Relaxed structures from a DFT study of HCHO adsorbed on bare Cu(111)

They can include metastable forms and reference structures, such as a clean host or a free molecule. Learned potentials proposed many of the starting structures, and made any amorphous part.

A slab (CCu64H2O), relaxed in r2SCAN+rVV10 with the first 32 atoms held:
68
Lattice="10.07 0 0 -5.035 8.7209 0 0 0 23" pbc="T T F"
Cu 0 1.454 5
Cu 2.518 1.454 5
Cu 5.035 1.454 5
Cu 7.553 1.454 5
Cu -1.259 3.634 5
Cu 1.259 3.634 5
Cu 3.776 3.634 5
Cu 6.294 3.634 5
Cu -2.518 5.814 5
Cu 0 5.814 5
Cu 2.518 5.814 5
Cu 5.035 5.814 5
Cu -3.776 7.994 5
Cu -1.259 7.994 5
Cu 1.259 7.994 5
Cu 3.776 7.994 5
Cu 1.259 0.727 7.056
Cu 3.776 0.727 7.056
Cu 6.294 0.727 7.056
Cu 8.811 0.727 7.056
Cu 0 2.907 7.056
Cu 2.518 2.907 7.056
Cu 5.035 2.907 7.056
Cu 7.553 2.907 7.056
Cu -1.259 5.087 7.056
Cu 1.259 5.087 7.056
Cu 3.776 5.087 7.056
Cu 6.294 5.087 7.056
Cu -2.518 7.267 7.056
Cu 0 7.267 7.056
Cu 2.518 7.267 7.056
Cu 5.035 7.267 7.056
Cu 2.493 0.016 9.096
Cu 4.998 0.015 9.098
Cu 7.522 0.017 9.085
Cu 10.038 0.016 9.088
Cu 1.228 2.196 9.093
Cu 3.746 2.203 9.095
Cu 6.26 2.196 9.094
Cu 8.779 2.195 9.081
Cu -0.037 4.393 9.111
Cu 2.488 4.38 9.095
Cu 5.004 4.38 9.094
Cu 7.522 4.393 9.109
Cu -1.293 6.572 9.128
Cu 1.207 6.552 9.121
Cu 3.745 6.559 9.091
Cu 6.283 6.552 9.123
Cu -0.041 1.473 11.124
Cu 2.472 1.497 11.138
Cu 4.999 1.496 11.131
Cu 7.514 1.472 11.122
Cu -1.301 3.604 11.094
Cu 1.229 3.646 11.119
Cu 6.239 3.643 11.119
Cu 3.736 3.666 11.129
Cu 2.487 5.837 11.127
Cu 4.986 5.839 11.129
Cu -3.837 8.039 11.103
Cu 1.243 8.039 11.098
Cu 3.738 8.018 11.126
Cu -2.588 5.8 11.197
Cu -0.015 5.818 11.193
Cu -1.298 8.114 11.181
O -1.303 6.239 12.745
C -1.313 7.513 13.14
H -2.243 7.869 13.587
H -0.394 7.885 13.595

A slab (CCu64H2O), relaxed in r2SCAN+rVV10 with the first 32 atoms held:
68
Lattice="10.07 0 0 -5.035 8.7209 0 0 0 23" pbc="T T F"
Cu 0 1.454 5
Cu 2.518 1.454 5
Cu 5.035 1.454 5
Cu 7.553 1.454 5
Cu -1.259 3.634 5
Cu 1.259 3.634 5
Cu 3.776 3.634 5
Cu 6.294 3.634 5
Cu -2.518 5.814 5
Cu 0 5.814 5
Cu 2.518 5.814 5
Cu 5.035 5.814 5
Cu -3.776 7.994 5
Cu -1.259 7.994 5
Cu 1.259 7.994 5
Cu 3.776 7.994 5
Cu 1.259 0.727 7.056
Cu 3.776 0.727 7.056
Cu 6.294 0.727 7.056
Cu 8.811 0.727 7.056
Cu 0 2.907 7.056
Cu 2.518 2.907 7.056
Cu 5.035 2.907 7.056
Cu 7.553 2.907 7.056
Cu -1.259 5.087 7.056
Cu 1.259 5.087 7.056
Cu 3.776 5.087 7.056
Cu 6.294 5.087 7.056
Cu -2.518 7.267 7.056
Cu 0 7.267 7.056
Cu 2.518 7.267 7.056
Cu 5.035 7.267 7.056
Cu 2.478 0.021 9.091
Cu 4.997 0.023 9.09
Cu 7.521 0.022 9.088
Cu 10.034 0.021 9.095
Cu 1.222 2.2 9.092
Cu 3.739 2.201 9.097
Cu 6.257 2.201 9.099
Cu 8.776 2.199 9.093
Cu -0.037 4.395 9.123
Cu 2.482 4.38 9.092
Cu 4.998 4.382 9.097
Cu 7.516 4.381 9.096
Cu -1.284 6.554 9.122
Cu 1.209 6.555 9.118
Cu 3.741 6.563 9.089
Cu 6.256 6.564 9.091
Cu -0.045 1.477 11.126
Cu 2.471 1.479 11.13
Cu 4.988 1.483 11.132
Cu 7.507 1.479 11.132
Cu -1.317 3.643 11.113
Cu 1.226 3.644 11.114
Cu 3.733 3.659 11.129
Cu 6.243 3.659 11.13
Cu -2.585 5.838 11.113
Cu 2.492 5.838 11.106
Cu 4.987 5.842 11.13
Cu -3.824 8.022 11.125
Cu -1.31 8.04 11.112
Cu 1.222 8.043 11.099
Cu 3.731 8.02 11.127
Cu -0.045 5.839 11.236
O -0.084 5.825 13.384
H 1.361 7.199 13.723
C 0.6 6.503 14.12
H 0.471 6.434 15.211

A slab (CCu64H2O), relaxed in rev-vdW-DF2 with the first 32 atoms held:
68
Lattice="10.204 0 0 -5.102 8.8369 0 0 0 23.3059" pbc="T T F"
Cu 0 1.473 5.066
Cu 2.551 1.473 5.066
Cu 5.102 1.473 5.066
Cu 7.653 1.473 5.066
Cu -1.276 3.682 5.066
Cu 1.276 3.682 5.066
Cu 3.826 3.682 5.066
Cu 6.378 3.682 5.066
Cu -2.551 5.891 5.066
Cu 0 5.891 5.066
Cu 2.551 5.891 5.066
Cu 5.102 5.891 5.066
Cu -3.826 8.1 5.066
Cu -1.276 8.1 5.066
Cu 1.276 8.1 5.066
Cu 3.826 8.1 5.066
Cu 1.276 0.737 7.15
Cu 3.826 0.737 7.15
Cu 6.378 0.737 7.15
Cu 8.928 0.737 7.15
Cu 0 2.946 7.15
Cu 2.551 2.946 7.15
Cu 5.102 2.946 7.15
Cu 7.653 2.946 7.15
Cu -1.276 5.155 7.15
Cu 1.276 5.155 7.15
Cu 3.826 5.155 7.15
Cu 6.378 5.155 7.15
Cu -2.551 7.364 7.15
Cu 0 7.364 7.15
Cu 2.552 7.364 7.15
Cu 5.102 7.364 7.15
Cu 2.536 0.019 9.238
Cu 5.06 0.023 9.235
Cu 7.623 0.022 9.21
Cu 10.177 0.022 9.209
Cu 1.267 2.216 9.241
Cu 3.798 2.219 9.245
Cu 6.326 2.218 9.241
Cu 8.898 2.229 9.205
Cu -0.034 4.434 9.21
Cu 2.518 4.438 9.206
Cu 5.079 4.439 9.208
Cu 7.628 4.435 9.208
Cu 1.242 6.645 9.206
Cu 3.797 6.649 9.216
Cu 6.352 6.642 9.209
Cu -1.306 6.652 9.208
Cu 3.791 3.768 11.237
Cu -3.889 8.107 11.245
Cu 1.267 8.109 11.246
Cu -0.047 1.497 11.274
Cu 2.48 1.53 11.342
Cu 5.099 1.544 11.341
Cu 7.626 1.496 11.274
Cu -1.312 3.7 11.275
Cu 1.228 3.725 11.27
Cu 6.354 3.727 11.269
Cu -2.594 5.899 11.274
Cu -0.03 5.899 11.277
Cu 2.513 5.923 11.278
Cu 5.065 5.923 11.276
Cu -1.308 8.025 11.32
Cu 3.79 8.128 11.279
O 3.8 1.124 12.915
C -1.298 8.679 13.29
H -2.226 8.293 13.736
H -0.364 8.3 13.73

A slab (CCu64H2O), relaxed in vdW-DF2 with the first 32 atoms held:
68
Lattice="10.6168 0 0 -5.3084 9.1944 0 0 0 24.2489" pbc="T T F"
Cu 0 1.533 5.271
Cu 2.655 1.533 5.271
Cu 5.308 1.533 5.271
Cu 7.963 1.533 5.271
Cu -1.327 3.831 5.271
Cu 1.327 3.831 5.271
Cu 3.981 3.831 5.271
Cu 6.636 3.831 5.271
Cu -2.655 6.13 5.271
Cu 0 6.13 5.271
Cu 2.655 6.13 5.271
Cu 5.308 6.13 5.271
Cu -3.981 8.428 5.271
Cu -1.327 8.428 5.271
Cu 1.327 8.428 5.271
Cu 3.981 8.428 5.271
Cu 1.327 0.766 7.439
Cu 3.981 0.766 7.439
Cu 6.636 0.766 7.439
Cu 9.289 0.766 7.439
Cu 0 3.065 7.439
Cu 2.655 3.065 7.439
Cu 5.308 3.065 7.439
Cu 7.963 3.065 7.439
Cu -1.327 5.363 7.439
Cu 1.327 5.363 7.439
Cu 3.981 5.363 7.439
Cu 6.636 5.363 7.439
Cu -2.655 7.662 7.439
Cu 0 7.662 7.439
Cu 2.655 7.662 7.439
Cu 5.308 7.662 7.439
Cu 2.64 0.009 9.608
Cu 5.276 0.009 9.606
Cu 7.941 0.015 9.581
Cu 10.594 0.015 9.583
Cu 1.303 2.311 9.583
Cu 3.959 2.312 9.586
Cu 6.615 2.312 9.583
Cu 9.267 2.312 9.587
Cu -0.023 4.607 9.578
Cu 2.631 4.611 9.587
Cu 5.286 4.611 9.588
Cu 7.941 4.608 9.582
Cu -1.35 6.921 9.604
Cu 1.307 6.909 9.579
Cu 3.958 6.909 9.588
Cu 6.612 6.909 9.584
Cu -0.025 1.547 11.74
Cu 7.942 1.545 11.741
Cu 2.625 1.561 11.729
Cu 5.293 1.559 11.728
Cu -1.349 3.844 11.742
Cu 1.304 3.844 11.743
Cu 3.958 3.848 11.743
Cu 6.615 3.845 11.742
Cu -2.683 6.132 11.724
Cu -0.01 6.127 11.718
Cu 2.633 6.142 11.744
Cu 5.283 6.142 11.743
Cu -4.019 8.439 11.729
Cu 1.32 8.438 11.723
Cu 3.958 8.442 11.743
Cu -1.349 8.442 11.813
O -1.361 8.499 14.366
H -0.393 6.732 14.617
C -0.878 7.621 15.058
H -0.907 7.683 16.159

A slab (CCu64H2O), relaxed in RPBE with the first 32 atoms held:
68
Lattice="10.3882 0 0 -5.1941 8.9965 0 0 0 23.7268" pbc="T T F"
Cu 0 1.5 5.158
Cu 2.598 1.5 5.158
Cu 5.194 1.5 5.158
Cu 7.792 1.5 5.158
Cu -1.299 3.749 5.158
Cu 1.299 3.749 5.158
Cu 3.895 3.749 5.158
Cu 6.493 3.749 5.158
Cu -2.598 5.998 5.158
Cu 0 5.998 5.158
Cu 2.598 5.998 5.158
Cu 5.194 5.998 5.158
Cu -3.895 8.247 5.158
Cu -1.299 8.247 5.158
Cu 1.299 8.247 5.158
Cu 3.895 8.247 5.158
Cu 1.299 0.75 7.279
Cu 3.895 0.75 7.279
Cu 6.493 0.75 7.279
Cu 9.089 0.75 7.279
Cu 0 2.999 7.279
Cu 2.598 2.999 7.279
Cu 5.194 2.999 7.279
Cu 7.792 2.999 7.279
Cu -1.299 5.248 7.279
Cu 1.299 5.248 7.279
Cu 3.895 5.248 7.279
Cu 6.493 5.248 7.279
Cu -2.598 7.497 7.279
Cu 0 7.497 7.279
Cu 2.598 7.497 7.279
Cu 5.194 7.497 7.279
Cu 2.581 0.021 9.406
Cu 5.148 0.024 9.404
Cu 7.759 0.023 9.371
Cu 10.358 0.024 9.37
Cu 1.286 2.257 9.402
Cu 3.865 2.26 9.409
Cu 6.44 2.259 9.403
Cu 9.057 2.27 9.369
Cu -0.037 4.516 9.373
Cu 2.562 4.518 9.369
Cu 5.168 4.519 9.37
Cu 7.763 4.517 9.371
Cu -1.331 6.776 9.377
Cu 1.263 6.766 9.368
Cu 3.864 6.77 9.378
Cu 6.465 6.763 9.371
Cu 3.857 3.832 11.432
Cu -3.964 8.253 11.438
Cu 1.292 8.254 11.438
Cu -0.05 1.525 11.467
Cu 7.761 1.524 11.468
Cu 2.529 1.555 11.534
Cu 5.183 1.565 11.537
Cu -1.338 3.768 11.469
Cu 1.249 3.791 11.464
Cu 6.466 3.792 11.464
Cu -2.642 6.008 11.469
Cu -0.033 6.008 11.471
Cu 2.557 6.028 11.47
Cu 5.154 6.029 11.47
Cu -1.335 8.183 11.54
Cu 3.857 8.275 11.472
O 3.875 1.124 13.234
C -1.322 8.848 13.588
H -2.256 8.428 13.99
H -0.39 8.424 13.986
